Relaxed structures from a DFT study of Si on Ga's site at the threading mixed (a+c) dislocation in GaN (P63mc)

They can include metastable forms and reference structures, such as a clean host or a free molecule. Learned potentials proposed many of the starting structures, and made any amorphous part.

The defect in the dipole's cell (Ga335N336Si, charge +1), relaxed in r2SCAN:
672
Lattice="19.2073 -19.3712 2.4399 18.9034 19.3712 -3.2153 0 0 10.3674" pbc="T T T"
N 16.958 11.994 -1.863
N 20.174 11.984 -1.754
N 23.333 11.995 -1.79
N 15.481 14.842 -1.812
N 18.73 14.762 -1.657
Ga 13.677 10.168 -1.552
N 21.922 14.758 -1.632
Ga 28.043 7.449 -1.508
Ga 26.454 10.165 -1.367
N 20.63 17.532 -1.431
N 17.455 17.567 -1.444
Ga 16.888 10.122 -1.272
Ga 15.336 12.951 -1.317
Ga 24.919 7.424 -1.19
Ga 20.106 10.14 -1.169
Ga 23.308 10.165 -1.198
Ga 24.942 12.917 -1.178
Ga 26.62 4.716 -1.123
Ga 18.538 7.35 -1.13
Ga 21.756 7.384 -1.103
Ga 18.569 12.901 -1.122
Ga 21.775 12.914 -1.076
Ga 17.153 15.698 -1
Ga 20.334 4.613 -0.905
Ga 23.51 4.646 -0.929
Ga 20.358 15.674 -0.935
Ga 28.591 2.089 -0.791
Ga 25.46 1.912 -0.688
Ga 19.084 18.452 -0.714
Ga 35.337 0.974 -0.632
Ga 32.205 1.265 -0.617
Ga 19.143 1.823 -0.62
Ga 22.304 1.864 -0.626
Ga 30.314 -0.507 -0.486
N 32.563 4.782 -0.379
Ga 21.062 -0.928 -0.292
Ga 24.223 -0.891 -0.316
Ga 27.363 -0.809 -0.33
N 7.081 4.64 -0.28
Ga 12.851 0.535 -0.124
Ga 34.168 3.786 -0.12
N 10.357 4.575 -0.11
N 8.864 7.397 -0.062
Ga 26.216 -3.633 0.027
Ga 9.882 0.839 0.032
Ga 3.568 0.919 0.05
Ga 6.733 0.912 0.039
N 31.313 -4.39 0.12
N 10.527 10.208 0.099
Ga 29.49 -3.551 0.246
N 12.122 7.324 0.221
Ga 16.793 -3.8 0.316
Ga 5.444 3.696 0.262
Ga 8.655 3.664 0.332
N 29.55 4.799 0.265
N 13.723 4.406 0.407
N 27.975 7.471 0.432
N 13.727 10.181 0.422
Ga 7.211 6.47 0.454
Ga 11.928 3.572 0.56
Ga 10.428 6.413 0.641
N 15.331 7.285 0.593
N 26.397 10.182 0.576
Ga 31.273 -6.287 0.726
N 12.199 -4.774 0.722
Ga 31.187 4.077 0.71
N 16.923 10.122 0.694
N 23.266 10.159 0.746
N 15.378 12.967 0.651
Ga 15.397 -6.588 0.83
N 26.59 4.692 0.818
N 18.566 7.334 0.831
N 21.758 7.386 0.847
N 24.887 7.42 0.753
N 20.125 10.127 0.783
N 18.578 12.91 0.837
N 24.888 12.939 0.77
N 10.637 -7.438 0.882
N 17.128 4.507 0.929
Ga 29.606 6.604 0.881
Ga 12.082 9.206 0.867
N 21.75 12.922 0.876
N 33.482 -1.655 0.997
N 23.52 4.63 1.021
Ga 13.671 6.288 1.019
N 17.136 15.722 0.961
N 20.324 15.7 1.021
N 20.362 4.59 1.055
Ga 28.017 9.273 1.061
Ga 13.692 12.058 1.072
N 7.545 -7.389 1.239
Ga 13.844 -4.065 1.182
Ga 33.126 -3.534 1.243
N 28.645 2.009 1.159
Ga 15.275 9.175 1.191
N 19.043 18.491 1.24
Ga 12.274 -6.585 1.331
N 9.222 -4.668 1.267
N 35.357 1.027 1.327
N 32.235 1.343 1.321
N 19.171 1.785 1.34
N 22.335 1.837 1.331
N 25.495 1.877 1.27
Ga 26.505 6.532 1.316
Ga 24.874 9.251 1.34
N 30.295 -0.528 1.439
N 16.013 1.638 1.354
Ga 28.194 3.836 1.407
Ga 16.945 6.398 1.406
Ga 18.512 9.201 1.403
Ga 21.715 9.225 1.443
Ga 16.93 11.983 1.352
Ga 23.338 11.986 1.443
Ga 15.448 14.8 1.4
Ga 10.69 -9.24 1.496
N 6.156 -4.613 1.497
Ga 20.189 6.455 1.549
Ga 23.367 6.483 1.522
Ga 20.157 11.972 1.47
N 11.202 -1.987 1.563
N 24.248 -0.924 1.638
N 27.378 -0.853 1.619
Ga 15.599 3.509 1.584
Ga 18.703 14.745 1.566
Ga 21.902 14.751 1.597
N 8.057 -1.853 1.684
N 14.767 -1.365 1.705
N 17.907 -1.056 1.724
N 21.086 -0.964 1.665
Ga 35.142 -0.856 1.74
Ga 18.807 3.653 1.747
Ga 25.137 3.733 1.687
Ga 9.165 -6.504 1.78
Ga 10.83 -3.824 1.847
N 4.895 -1.835 1.76
N 12.834 0.566 1.805
Ga 21.996 3.696 1.774
N 34.14 3.868 1.814
Ga 17.43 17.535 1.781
Ga 20.602 17.515 1.796
N 23.037 -3.712 1.947
Ga 32.113 -0.579 1.882
N 19.876 -3.75 2.021
N 26.246 -3.673 1.989
N 3.594 0.941 2.005
N 6.758 0.938 1.994
N 9.898 0.88 1.984
Ga 27.158 1.033 1.991
Ga 30.358 1.475 2.027
N 23.07 -14.725 2.122
Ga 7.766 -3.709 2.135
Ga 17.672 0.829 2.105
Ga 20.809 0.909 2.082
Ga 23.973 0.948 2.051
Ga 33.85 2.015 2.125
N 19.9 -14.721 2.189
N 21.624 -6.487 2.189
N 24.819 -6.459 2.173
N 29.517 -3.559 2.193
N 5.471 3.719 2.22
N 21.63 -11.98 2.268
N 24.829 -11.968 2.251
N 23.27 -9.225 2.26
N 26.49 -9.197 2.32
N 28.061 -6.398 2.325
N 16.771 -3.883 2.253
Ga 4.631 -3.689 2.257
Ga 14.655 0.574 2.25
N 8.688 3.698 2.295
N 16.781 -14.655 2.382
N 18.473 -11.968 2.43
N 20.092 -9.247 2.358
N 18.473 -6.539 2.371
Ga 19.559 -1.885 2.44
Ga 22.721 -1.842 2.387
Ga 25.886 -1.791 2.383
Ga 29.053 -1.665 2.36
Ga 12.882 -1.406 2.407
Ga 9.707 -1.005 2.386
N 7.235 6.489 2.414
Ga 19.608 -18.451 2.522
Ga 16.395 -2.036 2.533
Ga 3.347 -0.923 2.489
Ga 6.521 -0.93 2.452
N 11.965 3.596 2.519
N 31.062 3.76 2.526
N 16.934 -9.256 2.616
N 10.467 6.431 2.608
Ga 21.476 -15.683 2.722
N 15.331 -11.936 2.75
N 31.344 -6.292 2.704
Ga 21.495 -4.623 2.69
Ga 24.673 -4.584 2.669
Ga 11.565 1.697 2.716
Ga 2.045 1.848 2.731
Ga 8.386 1.817 2.726
Ga 5.213 1.851 2.711
Ga 18.336 -15.675 2.835
Ga 23.239 -7.371 2.844
N 15.337 -6.56 2.769
Ga 27.932 -4.495 2.799
N 29.538 6.54 2.82
N 12.123 9.199 2.84
Ga 20.062 -12.918 2.939
Ga 23.223 -12.907 2.851
Ga 21.697 -10.153 2.936
Ga 24.875 -10.125 2.911
Ga 20.089 -7.41 2.949
Ga 26.445 -7.326 2.901
Ga 18.39 -4.684 2.857
Ga 7.101 4.615 2.942
Ga 32.67 4.684 2.868
Ga 28.086 -10.112 3.037
N 13.781 -9.24 3.008
N 13.724 -3.78 2.999
N 13.738 6.299 2.998
N 27.958 9.242 3.003
N 13.721 12.067 3.046
Ga 18.551 -10.162 3.116
Ga 29.679 -7.271 3.139
Ga 10.361 4.532 3.102
Ga 16.937 -12.884 3.175
N 12.198 -11.894 3.198
Ga 16.967 -7.44 3.232
N 33.118 -3.532 3.198
Ga 8.851 7.381 3.154
N 15.316 9.173 3.164
N 12.209 -6.529 3.271
Ga 15.317 -4.721 3.326
N 28.092 3.745 3.346
N 26.441 6.489 3.259
N 24.834 9.235 3.297
Ga 10.491 10.196 3.311
N 16.957 11.992 3.319
Ga 15.411 -10.143 3.444
N 10.628 -9.208 3.438
Ga 31.358 -4.421 3.355
N 16.981 6.382 3.372
Ga 12.079 7.3 3.431
N 18.54 9.2 3.376
N 21.709 9.215 3.391
N 20.172 11.966 3.439
N 23.332 11.974 3.406
N 15.481 14.841 3.372
N 15.541 3.522 3.524
Ga 29.697 4.744 3.51
N 20.19 6.439 3.518
N 23.323 6.459 3.483
N 18.731 14.758 3.529
Ga 13.828 -12.803 3.593
N 25.064 3.685 3.634
Ga 13.756 4.416 3.642
Ga 13.679 10.167 3.632
N 21.922 14.755 3.551
Ga 13.838 -7.445 3.667
N 9.099 -6.466 3.723
N 35.109 -0.817 3.692
N 18.771 3.629 3.707
N 21.945 3.658 3.728
Ga 28.041 7.447 3.676
N 17.455 17.565 3.741
N 10.732 -3.741 3.783
N 32.083 -0.564 3.818
Ga 15.293 7.29 3.803
Ga 26.445 10.162 3.811
N 20.631 17.53 3.753
Ga 12.263 -10.107 3.867
Ga 16.895 10.121 3.907
Ga 15.337 12.949 3.866
Ga 12.349 -4.729 3.968
N 20.755 0.862 4.035
N 23.907 0.898 4.007
N 27.085 0.977 3.952
N 30.29 1.36 3.966
Ga 18.542 7.348 4.04
Ga 24.914 7.422 3.98
Ga 20.13 10.122 4.034
Ga 23.282 10.146 4.006
Ga 24.938 12.909 4
Ga 10.707 -7.417 4.126
N 7.696 -3.665 4.081
N 17.625 0.791 4.055
N 33.842 2.094 4.074
Ga 17.081 4.554 4.142
Ga 26.619 4.715 4.06
Ga 21.755 7.407 4.095
Ga 18.571 12.893 4.055
Ga 21.773 12.908 4.094
N 4.578 -3.657 4.208
Ga 33.464 -1.724 4.217
N 14.618 0.548 4.183
Ga 23.507 4.647 4.249
Ga 17.154 15.695 4.183
Ga 20.359 15.671 4.247
N 22.669 -1.891 4.341
N 25.836 -1.847 4.338
N 28.976 -1.756 4.315
N 12.827 -1.329 4.343
N 9.646 -0.954 4.346
Ga 20.337 4.614 4.272
N 19.508 -1.938 4.395
N 3.297 -0.885 4.443
N 6.463 -0.887 4.407
Ga 28.59 2.089 4.393
N 19.631 -18.423 4.478
Ga 7.577 -7.386 4.478
Ga 9.254 -4.692 4.51
N 16.392 -2.113 4.484
Ga 25.46 1.911 4.495
Ga 19.084 18.451 4.469
N 21.445 -4.663 4.642
N 24.645 -4.618 4.629
Ga 35.336 0.976 4.552
Ga 32.204 1.266 4.566
Ga 15.989 1.709 4.576
Ga 19.144 1.823 4.563
Ga 22.304 1.863 4.557
N 21.494 -15.661 4.676
Ga 6.151 -4.624 4.735
Ga 30.314 -0.507 4.698
N 11.502 1.782 4.674
N 1.997 1.887 4.685
N 5.169 1.889 4.665
N 8.347 1.865 4.682
N 18.342 -15.643 4.785
N 23.233 -12.891 4.806
N 23.22 -7.386 4.799
N 18.314 -4.74 4.802
N 27.923 -4.545 4.769
Ga 11.15 -2.073 4.797
N 32.562 4.784 4.805
N 20.055 -12.901 4.889
N 21.683 -10.15 4.888
N 24.883 -10.121 4.869
N 20.045 -7.429 4.897
N 26.45 -7.342 4.865
Ga 8.027 -1.884 4.911
Ga 14.738 -1.285 4.943
Ga 17.887 -0.998 4.946
Ga 21.062 -0.929 4.892
Ga 24.223 -0.892 4.867
Ga 27.363 -0.81 4.854
N 7.082 4.641 4.904
N 28.113 -10.112 5.003
Ga 4.867 -1.852 4.989
N 16.907 -12.86 5.117
N 18.515 -10.161 5.061
N 29.719 -7.288 5.113
Ga 12.851 0.536 5.059
Ga 34.167 3.787 5.065
N 10.358 4.575 5.074
N 8.865 7.397 5.121
Ga 18.094 -17.506 5.24
N 16.899 -7.47 5.175
Ga 23.013 -3.68 5.174
Ga 26.216 -3.633 5.21
Ga 9.883 0.84 5.216
Ga 3.568 0.92 5.234
Ga 6.733 0.913 5.223
N 15.2 -4.812 5.263
N 31.313 -4.391 5.304
Ga 19.863 -3.713 5.253
N 10.53 10.208 5.283
Ga 19.953 -14.755 5.423
Ga 23.106 -14.751 5.351
N 15.353 -10.16 5.386
Ga 21.624 -6.463 5.421
Ga 24.802 -6.432 5.399
Ga 29.49 -3.552 5.43
Ga 5.444 3.697 5.446
N 29.547 4.801 5.45
N 12.124 7.325 5.405
N 13.759 -12.843 5.533
Ga 21.66 -11.99 5.501
Ga 24.839 -11.977 5.477
Ga 23.276 -9.215 5.49
Ga 26.476 -9.191 5.542
Ga 28.024 -6.377 5.544
Ga 16.793 -3.801 5.5
Ga 8.655 3.664 5.516
Ga 16.857 -14.706 5.623
Ga 20.119 -9.239 5.594
N 13.761 -7.48 5.607
Ga 18.495 -6.511 5.611
N 13.725 4.408 5.592
Ga 7.211 6.47 5.637
N 27.971 7.473 5.616
N 13.736 10.18 5.607
Ga 18.525 -11.986 5.669
Ga 11.929 3.573 5.744
N 12.195 -10.137 5.807
Ga 10.429 6.414 5.825
N 15.334 7.286 5.777
N 26.367 10.18 5.759
N 15.385 12.963 5.835
Ga 16.982 -9.267 5.858
Ga 31.274 -6.287 5.909
N 12.198 -4.775 5.906
Ga 31.185 4.08 5.894
N 24.885 7.421 5.927
N 16.953 10.12 5.877
Ga 15.399 -11.973 5.991
Ga 15.396 -6.588 6.013
N 26.587 4.694 6.001
N 18.567 7.333 6.005
N 20.253 10.054 6.046
N 23.146 10.085 6.015
N 18.594 12.885 6.018
N 21.751 12.923 6.048
N 24.873 12.917 5.951
N 10.637 -7.439 6.065
N 17.132 4.51 6.113
Ga 29.603 6.606 6.066
N 21.751 7.537 6.1
Ga 12.087 9.207 6.051
N 17.141 15.713 6.144
N 33.482 -1.655 6.18
N 20.376 4.619 6.234
N 23.508 4.652 6.201
Ga 13.672 6.289 6.204
Ga 28.003 9.275 6.243
N 20.326 15.696 6.204
Ga 13.84 -9.27 6.252
N 28.644 2.011 6.343
Ga 13.696 12.058 6.256
Ga 12.27 -11.934 6.441
N 7.545 -7.391 6.421
Ga 13.843 -4.067 6.365
Ga 33.126 -3.535 6.426
Ga 15.286 9.174 6.374
N 19.044 18.489 6.423
Ga 12.273 -6.586 6.515
N 9.222 -4.67 6.45
N 35.357 1.026 6.511
N 32.235 1.343 6.505
N 16.014 1.639 6.537
N 19.176 1.797 6.522
N 22.336 1.846 6.515
N 25.492 1.884 6.454
Ga 26.505 6.532 6.5
Ga 24.866 9.235 6.537
Ga 16.936 11.979 6.539
N 30.294 -0.527 6.622
Ga 28.192 3.837 6.591
Ga 16.944 6.397 6.59
Ga 18.519 9.181 6.598
Si 21.716 9.225 6.641
Ga 23.32 11.991 6.638
Ga 15.45 14.798 6.584
Ga 10.687 -9.241 6.681
N 6.155 -4.617 6.684
N 11.202 -1.988 6.747
Ga 20.175 6.472 6.743
Ga 23.381 6.498 6.715
Ga 20.178 11.978 6.666
Ga 18.708 14.737 6.749
N 21.087 -0.96 6.849
N 24.248 -0.921 6.822
N 27.377 -0.851 6.803
Ga 15.601 3.51 6.768
Ga 21.903 14.752 6.782
N 8.057 -1.855 6.868
N 4.895 -1.837 6.944
N 14.768 -1.364 6.889
N 17.91 -1.051 6.908
Ga 35.142 -0.857 6.923
Ga 18.814 3.666 6.929
Ga 25.133 3.74 6.87
Ga 9.163 -6.506 6.962
Ga 10.829 -3.825 7.031
N 12.834 0.567 6.989
Ga 21.998 3.704 6.961
N 34.14 3.868 6.998
Ga 17.432 17.531 6.964
Ga 20.602 17.513 6.98
N 23.037 -3.711 7.131
Ga 32.113 -0.579 7.065
N 18.045 -17.457 7.194
N 19.877 -3.748 7.205
N 26.246 -3.672 7.172
N 3.594 0.94 7.189
N 6.758 0.937 7.178
N 9.898 0.88 7.168
Ga 23.973 0.951 7.235
Ga 27.157 1.035 7.175
Ga 30.358 1.476 7.21
N 23.07 -14.725 7.306
Ga 7.765 -3.712 7.318
Ga 17.675 0.836 7.288
Ga 20.811 0.913 7.265
Ga 33.85 2.014 7.308
N 19.899 -14.721 7.373
N 24.83 -11.968 7.435
N 23.271 -9.224 7.444
N 21.624 -6.487 7.372
N 24.82 -6.459 7.356
N 16.772 -3.881 7.437
Ga 4.63 -3.692 7.439
N 29.517 -3.559 7.377
Ga 14.656 0.576 7.434
N 5.471 3.719 7.404
N 21.63 -11.98 7.452
N 20.092 -9.246 7.541
N 26.491 -9.197 7.504
N 28.062 -6.398 7.509
Ga 29.053 -1.664 7.544
N 8.688 3.698 7.478
N 16.781 -14.654 7.566
N 18.473 -11.967 7.613
N 18.473 -6.538 7.555
Ga 19.56 -1.883 7.624
Ga 22.722 -1.84 7.57
Ga 25.886 -1.79 7.567
Ga 12.883 -1.406 7.59
Ga 9.707 -1.006 7.569
Ga 6.521 -0.931 7.635
N 7.235 6.488 7.598
Ga 19.607 -18.45 7.706
Ga 16.397 -2.033 7.716
Ga 3.347 -0.924 7.672
N 11.965 3.596 7.703
N 31.061 3.761 7.709
N 16.932 -9.256 7.8
N 10.467 6.431 7.792
Ga 21.476 -15.683 7.906
N 15.33 -11.935 7.934
N 31.347 -6.292 7.888
Ga 21.495 -4.622 7.873
Ga 24.673 -4.583 7.853
Ga 11.566 1.697 7.9
Ga 2.045 1.847 7.915
Ga 8.386 1.817 7.909
Ga 5.213 1.85 7.894
Ga 18.336 -15.674 8.019
Ga 23.223 -12.906 8.035
Ga 23.239 -7.371 8.027
N 15.336 -6.559 7.952
Ga 18.39 -4.683 8.04
Ga 27.932 -4.495 7.982
N 29.539 6.541 8.004
N 12.122 9.2 8.023
Ga 20.062 -12.918 8.123
Ga 21.697 -10.153 8.12
Ga 24.876 -10.124 8.095
Ga 20.089 -7.41 8.133
Ga 26.445 -7.326 8.085
Ga 7.101 4.614 8.125
Ga 32.67 4.684 8.052
Ga 28.087 -10.112 8.22
N 13.777 -9.24 8.193
N 13.723 -3.78 8.182
N 13.738 6.3 8.181
N 27.96 9.245 8.183
N 13.721 12.068 8.23
Ga 18.55 -10.161 8.299
Ga 29.681 -7.271 8.323
Ga 10.361 4.532 8.286
Ga 8.851 7.381 8.338
N 15.314 9.175 8.345
Ga 16.937 -12.883 8.359
N 12.196 -11.893 8.382
Ga 16.966 -7.439 8.416
N 33.12 -3.535 8.382
N 26.441 6.492 8.443
N 21.712 9.224 8.43
N 12.207 -6.53 8.455
Ga 15.317 -4.719 8.509
Ga 31.36 -4.422 8.539
N 28.092 3.745 8.529
N 18.529 9.196 8.549
N 24.847 9.233 8.473
Ga 10.49 10.197 8.495
Ga 15.409 -10.142 8.628
N 10.618 -9.208 8.623
N 16.98 6.384 8.556
Ga 12.079 7.3 8.614
N 15.54 3.523 8.706
Ga 29.698 4.745 8.694
N 20.178 6.44 8.691
N 23.335 6.46 8.654
Ga 13.827 -12.801 8.777
N 25.064 3.687 8.815
Ga 13.755 4.416 8.825
Ga 13.837 -7.444 8.851
N 9.093 -6.469 8.907
N 35.111 -0.82 8.875
N 18.771 3.631 8.887
N 21.945 3.664 8.913
N 10.73 -3.743 8.967
N 32.083 -0.566 9.001
Ga 15.291 7.291 8.987
Ga 12.257 -10.106 9.05
N 27.085 0.978 9.135
N 30.291 1.36 9.149
Ga 12.348 -4.729 9.152
N 17.625 0.793 9.238
N 20.755 0.865 9.218
N 23.907 0.899 9.19
Ga 10.704 -7.417 9.31
N 7.692 -3.671 9.264
N 33.843 2.092 9.257
Ga 17.08 4.554 9.326
N 4.578 -3.66 9.391
Ga 33.465 -1.726 9.401
N 14.618 0.548 9.367
N 22.669 -1.89 9.525
N 25.836 -1.846 9.522
N 28.976 -1.755 9.498
N 12.826 -1.33 9.526
N 9.645 -0.957 9.529
N 19.508 -1.937 9.579
N 3.298 -0.887 9.626
N 6.463 -0.888 9.591
N 19.631 -18.424 9.662
Ga 7.572 -7.388 9.665
Ga 9.252 -4.694 9.694
N 16.392 -2.112 9.667
N 21.445 -4.662 9.826
N 24.645 -4.618 9.813
Ga 15.989 1.709 9.761
N 5.169 1.888 9.849
N 21.494 -15.662 9.859
Ga 6.147 -4.631 9.917
N 11.501 1.781 9.857
N 1.998 1.886 9.868
N 8.346 1.864 9.866
N 18.342 -15.643 9.968
N 23.233 -12.891 9.989
N 23.22 -7.386 9.982
N 26.45 -7.341 10.048
N 18.314 -4.74 9.985
N 27.923 -4.545 9.953
Ga 11.15 -2.074 9.98
N 20.055 -12.901 10.072
N 21.683 -10.15 10.071
N 24.883 -10.121 10.053
N 20.045 -7.429 10.08
Ga 8.025 -1.887 10.094
Ga 14.738 -1.285 10.126
Ga 17.887 -0.997 10.129
N 18.516 -10.161 10.244
N 28.113 -10.112 10.186
Ga 4.868 -1.854 10.172
N 16.907 -12.86 10.301
N 29.718 -7.287 10.297
Ga 18.094 -17.506 10.424
N 16.899 -7.469 10.359
N 15.2 -4.811 10.447
Ga 19.863 -3.712 10.437
Ga 23.013 -3.68 10.358
Ga 23.106 -14.751 10.535
Ga 19.953 -14.755 10.607
N 15.354 -10.159 10.569
Ga 21.624 -6.462 10.604
Ga 24.802 -6.432 10.582
N 13.759 -12.843 10.717
Ga 21.66 -11.99 10.685
Ga 24.839 -11.977 10.661
Ga 23.276 -9.215 10.674
Ga 26.475 -9.191 10.726
Ga 28.023 -6.377 10.727
Ga 16.857 -14.707 10.806
Ga 20.119 -9.238 10.778
N 13.762 -7.479 10.791
Ga 18.495 -6.511 10.795
Ga 18.525 -11.986 10.852
N 12.197 -10.136 10.99
Ga 16.983 -9.267 11.041
Ga 15.399 -11.972 11.175
Ga 13.841 -9.27 11.435
Ga 12.271 -11.933 11.625
N 18.046 -17.458 12.377
